Relaxed surfaces of AgTaO3 (C2/m)

Miller indices refer to the conventional cell with roughly a = 9.5 Å, b = 8.4 Å, c = 7.3 Å, beta = 87.0°. A slab's termination, or an adsorbate's site, needn't be the most stable one. Unless it was free, the lattice is the bulk crystal's, which may come from another functional.

A (001) slab (8 Ag, 24 O and 8 Ta atoms), relaxed in r2SCAN:
40
Lattice="6.3325 0 0 0.8287 6.278 0 0 0 29.2931" pbc="T T F"
O 4.694 4.005 7.768
Ag 4.187 1.945 7.947
O 4.484 0.281 9.267
Ag 1.666 2.219 9.299
O 0.865 4.381 9.33
Ta 5.221 4.585 9.397
O 5.23 2.793 10.319
O 3.46 4.769 10.296
O 0.736 0.671 10.662
Ta 1.762 4.926 11.028
Ta 5.035 1.1 11.097
O 6.035 5.352 11.42
O 3.31 1.201 11.814
O 1.544 3.229 11.879
Ta 1.561 1.433 12.675
O 5.878 1.522 12.832
O 2.255 5.707 12.816
Ag 5.143 4.532 13.147
O 2.035 1.815 14.375
Ag 1.504 4.742 14.62
Ag 4.887 0.861 14.674
O 4.356 3.788 14.918
Ag 1.249 1.071 16.147
O 6.845 4.081 16.461
O 4.965 6.174 16.477
Ta 4.83 4.17 16.619
O 4.848 2.374 17.414
O 3.081 4.402 17.479
O 0.356 0.251 17.873
Ta 1.356 4.503 18.196
Ta 4.63 0.677 18.266
O 5.655 4.933 18.631
O 2.932 0.834 18.997
O 1.161 2.81 18.974
Ta 1.17 1.018 19.896
O 5.527 1.223 19.963
Ag 4.726 3.384 19.994
O 1.907 5.322 20.027
Ag 2.204 3.658 21.346
O 1.697 1.598 21.526

A (001) slab (8 Ag, 24 O and 8 Ta atoms), relaxed in r2SCAN with the first 14 atoms held:
40
Lattice="6.3325 0 0 0.8287 6.278 0 0 0 28.9423" pbc="T T F"
O 2.419 2.12 12.519
Ag 5.269 1.213 12.81
Ag 1.892 5.065 12.81
O 4.743 4.158 13.102
Ag 1.618 1.419 14.296
O 4.521 0.293 14.647
O 0.882 4.444 14.647
Ta 5.208 4.566 14.802
O 5.211 2.785 15.63
O 3.443 4.801 15.63
O 0.731 0.641 16.046
Ta 5.033 1.094 16.409
Ta 1.743 4.847 16.409
O 6.045 5.3 16.771
O 4.96 0.66 7.529
O 1.303 4.831 7.529
Ta 5.836 5.116 8.006
O 5.604 3.196 8.32
O 3.902 5.137 8.32
O 1.109 0.972 8.916
Ta 5.523 1.586 9.185
Ta 2.295 5.268 9.185
O 6.431 5.638 9.701
O 3.812 1.528 10.014
O 2.014 3.579 10.014
Ta 2.028 1.778 10.776
O 6.317 1.924 10.985
O 2.734 6.011 10.985
Ag 5.55 4.866 11.404
O 3.333 1.163 17.218
O 1.589 3.152 17.218
Ta 1.516 1.329 17.957
O 5.912 1.517 18.119
O 2.278 5.663 18.119
Ag 5.527 4.845 18.767
O 1.745 1.53 19.892
Ag 0.119 0.104 20.529
Ag 3.316 0.16 20.545
Ag 0.593 3.267 20.545
O 5.704 5.001 20.934

A (110) slab (8 Ag, 24 O and 8 Ta atoms), relaxed in r2SCAN:
40
Lattice="6.3325 0 0 -0.3849 7.2045 0 0 0 26.6842" pbc="T T F"
O 5.591 1.015 7.288
O 1.629 2.37 7.729
Ag 5.888 6.293 7.731
Ag 2.567 0.492 7.78
O 4.212 3.356 7.99
O 2.872 5.764 7.986
O 0.49 4.424 8.086
Ta 5.966 2.558 8.161
Ta 2.468 4.06 8.427
O 6.019 2.161 9.979
O 2.449 3.869 10.332
O 5.02 6.961 11.467
O 1.685 1.299 11.658
Ta 5.997 1.435 11.772
Ag 5.896 5.161 11.943
O 4.262 2.311 12.032
Ta 2.545 3.057 12.051
Ag 2.292 6.659 12.18
O 0.539 3.398 12.54
O 3.064 4.77 12.894
O 6.198 1.259 13.79
O 2.39 2.63 14.144
Ag 0.253 6.573 14.504
Ta 0.385 2.972 14.633
Ag 3.366 0.868 14.741
O 5 3.717 14.652
Ta 3.265 4.593 14.912
O 1.245 4.73 15.026
O 3.857 6.272 15.217
O 0.481 2.159 16.352
O 3.243 3.867 16.705
Ta 0.462 1.968 18.258
Ta 3.296 3.47 18.523
O 2.439 1.604 18.598
O 0.057 0.264 18.698
O 5.05 2.672 18.694
Ag 0.363 5.536 18.904
O 1.301 3.658 18.955
Ag 2.99 6.94 18.953
O 3.671 5.013 19.396

A (10-1) slab (16 Ag, 48 O and 16 Ta atoms), relaxed in r2SCAN:
80
Lattice="8.3489 0 0 0 12.349 0 0 0 28.147" pbc="T T F"
O 0.158 6.934 8.37
Ag 0.48 4.81 8.468
O 0.731 2.639 8.754
O 4.183 11.613 9.13
O 6.99 12.094 9.5
O 1.382 12.301 9.611
O 6.559 2.373 9.739
O 6.927 9.218 9.658
O 1.384 9.391 9.681
Ta 8.144 1.355 9.832
Ag 4.575 1.363 9.908
Ag 2.383 3.123 9.894
Ta 0.077 7.867 9.891
Ta 5.806 10.686 9.967
Ta 2.516 10.877 9.974
Ag 6.646 4.446 10.208
O 4.158 9.537 10.423
O 7.019 6.556 10.659
O 1.498 6.756 10.735
O 4.062 3.453 11.021
O 0.161 1.569 11.621
O 5.752 11.015 11.808
O 2.711 11.116 11.827
O 8.283 8.126 12.182
Ag 0.132 3.58 12.381
Ta 4.14 9.648 12.466
Ta 1.664 6.848 12.611
Ta 6.695 6.837 12.571
O 5.468 8.272 12.56
Ag 5.854 0.696 12.665
O 5.562 5.337 12.659
O 2.714 8.453 12.737
Ag 2.211 0.745 12.779
Ta 4.164 3.952 12.785
O 2.916 5.502 12.842
O 0.053 5.652 13.043
Ag 8.327 10 13.106
O 5.497 2.69 13.453
O 2.697 2.832 13.52
O 0.118 11.847 13.97
O 4.292 10.423 14.117
O 6.872 7.089 14.567
O 1.323 7.23 14.634
O 4.228 4.269 15.044
Ag 4.153 12.269 14.982
O 7.09 4.419 15.246
Ta 8.339 5.969 15.302
Ag 6.386 9.176 15.309
O 6.888 1.468 15.351
O 1.388 4.583 15.429
Ag 1.68 9.224 15.423
O 1.293 1.649 15.528
Ta 2.52 3.083 15.517
Ta 5.838 3.072 15.477
Ta 8.315 0.273 15.622
Ag 4.307 6.34 15.706
O 4.109 1.795 15.906
O 6.885 11.153 16.261
O 1.578 11.254 16.28
O 4.335 8.352 16.466
O 8.236 6.467 17.067
O 5.672 3.165 17.353
O 2.844 3.365 17.429
O 8.333 0.384 17.665
Ag 2.471 5.475 17.88
Ta 6.69 11.393 18.113
Ta 1.632 11.583 18.12
Ta 4.251 2.054 18.196
Ag 6.558 6.797 18.194
Ag 0.401 8.557 18.18
O 2.385 7.548 18.349
Ta 3.97 8.566 18.255
O 5.558 0.53 18.407
O 2.752 0.702 18.429
O 5.557 9.969 18.477
O 2.815 10.176 18.588
O 0.008 10.657 18.958
O 4.905 7.282 19.334
Ag 4.654 5.111 19.62
O 4.332 2.987 19.718

A (11-1) slab (12 Ag, 36 O and 12 Ta atoms), relaxed in r2SCAN with the first 24 atoms held:
60
Lattice="6.3325 0 0 -1.2136 9.7752 0 0 0 29.467" pbc="T T F"
O 4.832 9.105 12.072
Ag 1.233 5.66 12.161
Ag 5.158 1.144 12.684
O 0.346 7.475 12.773
O 2.255 0.125 13.275
O 4.358 2.927 13.37
Ta 4.648 7.436 13.352
Ag 1.507 2.099 13.841
O 2.948 7.978 13.913
O 4.826 5.717 14.07
O 0.497 3.871 14.626
Ta 1.183 8.428 14.646
Ta 4.823 3.903 14.821
O -0.824 8.46 14.841
O 1.181 6.614 15.397
Ag 5.713 0.457 15.626
O 3.058 4.353 15.554
Ta 1.358 4.895 16.115
O 1.649 9.404 16.097
O 4.965 2.431 16.192
O 5.66 4.856 16.694
Ag 2.062 1.411 16.783
Ag 4.773 6.671 17.306
O 1.175 3.226 17.395
O 5.029 2.873 7.86
Ag 4.223 4.848 8.358
O 3.615 6.845 8.871
O 5.321 0.009 9.132
O 1.799 4.219 9.143
Ta 5.112 1.873 9.343
Ag 0.68 6.066 9.419
O 3.49 2.15 10.128
O -0.31 7.939 10.078
Ta 4.014 8.064 10.128
Ta 1.755 2.976 10.493
O 1.343 0.981 10.603
O -0.244 2.959 10.588
O 2.254 8.672 10.845
Ag 4.883 4.697 11.265
Ta 0.529 9.123 11.454
O 4.065 6.679 11.61
O 2.147 3.782 12.064
O 3.86 8.549 17.403
O 1.941 5.652 17.857
Ta 5.477 3.208 18.013
Ag 1.124 7.634 18.202
O 3.752 3.659 18.622
O 5.876 1.575 18.864
O -0.082 9.372 18.879
Ta 4.251 9.355 18.974
O 3.73 0.406 19.339
Ta 1.993 4.267 19.339
O -0.016 4.392 19.389
Ag 5.326 6.265 20.048
Ta 2.108 0.683 20.124
O 1.899 2.547 20.335
O 4.207 8.112 20.324
O 2.391 5.486 20.596
Ag 1.784 7.483 21.109
O 0.977 9.458 21.607
